Relaxed structures from a DFT study of interstitial F at the 1/2⟨111⟩ edge dislocation in W (Im-3m)

They can include metastable forms and reference structures, such as a clean host or a free molecule. Learned potentials proposed many of the starting structures, and made any amorphous part.

The defect in the perfect supercell (FW216), relaxed in PBEsol with the first 30 atoms held:
217
Lattice="21.8559 0 0 10.9279 20.0759 3.8636 0 0 7.7272" pbc="T T T"
W 13.66 0 0
W 12.749 2.231 1.288
W 12.749 6.692 1.288
W 11.839 0 2.576
W 11.839 13.384 2.576
W 14.571 13.384 2.576
W 13.66 11.153 3.864
W 19.124 15.615 3.864
W 30.052 15.615 3.864
W 12.749 0 5.152
W 12.749 4.461 5.152
W 12.749 8.923 5.152
W 10.017 13.384 5.152
W 12.749 13.384 5.152
W 15.481 13.384 5.152
W 20.945 17.845 5.152
W 23.677 17.845 5.152
W 26.409 17.845 5.152
W 11.839 11.153 6.439
W 17.303 15.615 6.439
W 28.231 15.615 6.439
W 10.928 13.384 7.727
W 13.66 13.384 7.727
W 21.856 17.845 7.727
W 24.588 17.845 7.727
W 12.749 11.153 9.015
W 18.213 15.615 9.015
W 29.141 15.615 9.015
W 22.767 17.845 10.303
W 25.499 17.845 10.303
W 10.931 -0.001 0
W 1.813 2.179 1.303
W 4.582 2.188 1.306
W 7.295 2.226 1.289
W 10.022 2.229 1.287
W 15.476 2.228 1.288
W 18.206 2.227 1.29
W 20.932 2.221 1.287
W 4.563 6.689 1.293
W 10.026 6.693 1.288
W 15.474 6.692 1.291
W 18.197 6.694 1.289
W 20.924 6.693 1.302
W 23.662 6.708 1.324
W 14.569 -0.002 2.575
W 3.671 4.442 2.6
W 22.739 4.442 2.554
W 6.391 4.458 2.574
W 9.116 4.46 2.574
W 11.84 4.46 2.575
W 14.568 4.46 2.576
W 17.292 4.46 2.577
W 20.018 4.459 2.58
W 6.385 8.933 2.572
W 9.113 8.926 2.574
W 11.841 8.925 2.576
W 14.567 8.925 2.576
W 17.294 8.926 2.577
W 20.022 8.932 2.577
W 22.757 8.936 2.58
W 25.508 8.938 2.568
W 17.3 13.387 2.576
W 20.032 13.39 2.576
W 22.767 13.392 2.577
W 21.827 2.19 3.849
W 5.485 6.695 3.848
W 24.599 6.707 3.829
W 2.738 2.184 3.853
W 5.477 2.221 3.867
W 8.204 2.227 3.864
W 10.931 2.228 3.864
W 13.658 2.229 3.863
W 16.386 2.229 3.864
W 19.114 2.225 3.865
W 8.211 6.694 3.862
W 10.933 6.692 3.861
W 13.658 6.692 3.865
W 16.381 6.693 3.863
W 19.107 6.697 3.862
W 21.84 6.693 3.858
W 8.203 11.16 3.861
W 10.931 11.156 3.863
W 16.387 11.156 3.864
W 19.114 11.165 3.863
W 21.853 11.163 3.863
W 24.588 11.162 3.862
W 27.328 11.173 3.854
W 10.928 15.61 3.864
W 13.66 15.61 3.864
W 16.392 15.612 3.863
W 21.856 15.618 3.864
W 24.588 15.618 3.864
W 27.32 15.617 3.863
W 10.924 20.065 3.865
W 13.663 20.056 3.863
W 16.399 20.065 3.863
W 19.13 20.07 3.865
W 27.317 20.074 3.864
W 30.046 20.071 3.864
W 23.609 4.305 4.988
W 4.598 4.449 5.142
W 7.302 4.458 5.149
W 7.305 8.936 5.145
W 10.028 8.927 5.15
W 23.683 8.936 5.146
W 20.911 8.96 5.137
W 26.439 8.962 5.133
W 26.41 13.392 5.149
W 10.02 -0.002 5.152
W 15.478 -0.002 5.152
W 10.025 4.46 5.15
W 15.475 4.458 5.15
W 18.202 4.462 5.153
W 20.924 4.459 5.157
W 15.474 8.927 5.151
W 18.198 8.929 5.153
W 7.289 13.39 5.151
W 18.211 13.388 5.152
W 20.944 13.39 5.153
W 23.677 13.39 5.151
W 10.012 17.837 5.151
W 12.747 17.831 5.152
W 15.483 17.837 5.152
W 18.216 17.841 5.152
W 29.138 17.842 5.151
W 3.65 2.212 6.439
W 6.386 2.218 6.445
W 9.113 2.228 6.441
W 11.84 2.23 6.439
W 14.569 2.23 6.44
W 17.295 2.227 6.44
W 20.022 2.218 6.436
W 22.758 2.212 6.444
W 6.428 6.708 6.436
W 9.13 6.692 6.437
W 11.841 6.693 6.44
W 14.566 6.692 6.44
W 17.278 6.693 6.441
W 19.981 6.709 6.443
W 3.84 6.855 6.438
W 22.566 6.853 6.431
W 6.381 11.163 6.434
W 9.112 11.158 6.438
W 14.568 11.156 6.44
W 17.296 11.159 6.441
W 20.027 11.163 6.442
W 22.764 11.165 6.439
W 25.5 11.165 6.439
W 9.106 15.614 6.44
W 11.837 15.61 6.44
W 14.571 15.61 6.44
W 20.035 15.616 6.439
W 22.766 15.618 6.439
W 25.498 15.617 6.439
W 11.83 20.051 6.444
W 14.577 20.051 6.438
W 17.313 20.063 6.442
W 20.039 20.074 6.439
W 28.225 20.074 6.44
W 30.952 20.063 6.438
F 24.131 5.59 6.454
W 21.812 4.445 7.738
W 5.483 4.461 7.722
W 8.206 4.461 7.726
W 10.934 4.458 7.729
W 13.658 4.461 7.726
W 16.384 4.46 7.728
W 19.107 4.457 7.73
W 8.21 8.929 7.725
W 10.933 8.926 7.728
W 13.659 8.923 7.728
W 16.38 8.927 7.728
W 19.101 8.936 7.733
W 24.583 8.935 7.73
W 5.495 8.959 7.74
W 21.824 8.962 7.742
W 8.197 13.388 7.726
W 16.39 13.386 7.727
W 19.12 13.391 7.727
W 21.854 13.391 7.727
W 24.587 13.39 7.727
W 27.32 13.39 7.725
W 10.925 17.838 7.728
W 13.66 17.832 7.729
W 16.395 17.837 7.729
W 19.126 17.843 7.728
W 27.318 17.844 7.727
W 30.048 17.841 7.728
W 2.801 4.292 7.897
W 7.299 6.697 9.015
W 7.294 11.164 9.015
W 10.021 11.157 9.014
W 15.477 11.157 9.016
W 18.204 11.162 9.017
W 20.935 11.172 9.024
W 23.673 11.161 9.014
W 26.411 11.163 9.013
W 10.016 15.611 9.016
W 12.749 15.61 9.016
W 15.482 15.611 9.015
W 20.944 15.617 9.015
W 23.677 15.618 9.015
W 26.41 15.618 9.014
W 12.746 20.057 9.018
W 15.485 20.064 9.015
W 18.219 20.071 9.016
W 29.135 20.072 9.014
W 31.865 20.066 9.018
W 9.108 13.387 10.303
W 25.496 13.392 10.301
W 28.232 13.389 10.301
W 11.836 17.836 10.305
W 14.572 17.837 10.303
W 17.305 17.84 10.303
W 20.036 17.844 10.303
W 28.229 17.844 10.303
W 30.961 17.84 10.304
